Relaxed structures: Mg(OH)2 on MoS2

In the stack, the two sheets are strained by up to about 3% to share a cell.

The stack (H14Mg7Mo7O14S14), relaxed in r2SCAN+rVV10:
56
Lattice="8.3253 0 0 -4.1626 7.2099 0 0 0 23.5048" pbc="T T F"
S 3.567 0.689 6.989
S 0.594 1.718 6.988
S 5.946 2.746 6.989
S 2.973 3.776 6.988
S 0 4.807 6.989
S -2.974 5.837 6.987
S 2.377 6.867 6.988
Mo 8.324 0.001 8.551
Mo 5.351 1.031 8.554
Mo 2.377 2.061 8.554
Mo -0.596 3.092 8.554
Mo 4.757 4.119 8.553
Mo 1.783 5.149 8.554
Mo -1.188 6.181 8.552
S 3.567 0.688 10.121
S 0.59 1.717 10.118
S 5.946 2.747 10.122
S 2.974 3.775 10.121
S 0 4.808 10.122
S -2.973 5.838 10.111
S 2.378 6.865 10.117
H 6.849 0.511 12.525
H 1.496 1.545 12.523
H 4.474 2.574 12.519
H -0.88 3.605 12.522
H 2.094 4.632 12.52
H -3.255 5.664 12.53
H -0.287 6.695 12.521
O 6.854 0.519 13.486
O 1.508 1.539 13.484
O 4.469 2.575 13.479
O -0.878 3.603 13.483
O 2.088 4.636 13.481
O -3.259 5.658 13.49
O -0.284 6.691 13.482
Mg 0.32 0.157 14.512
Mg 3.29 1.201 14.509
Mg 6.259 2.234 14.514
Mg 0.91 3.252 14.516
Mg 3.868 4.29 14.511
Mg -1.467 5.321 14.521
Mg 1.492 6.35 14.519
O 5.066 0.859 15.539
O -0.281 1.884 15.54
O 2.69 2.917 15.54
O 5.66 3.948 15.54
O 0.312 4.975 15.542
O 3.279 6.006 15.54
O -2.063 7.037 15.541
H 5.066 0.857 16.499
H -0.285 1.887 16.5
H 2.689 2.917 16.5
H 5.66 3.946 16.5
H 0.31 4.977 16.501
H 3.282 6.007 16.5
H -2.069 7.038 16.501
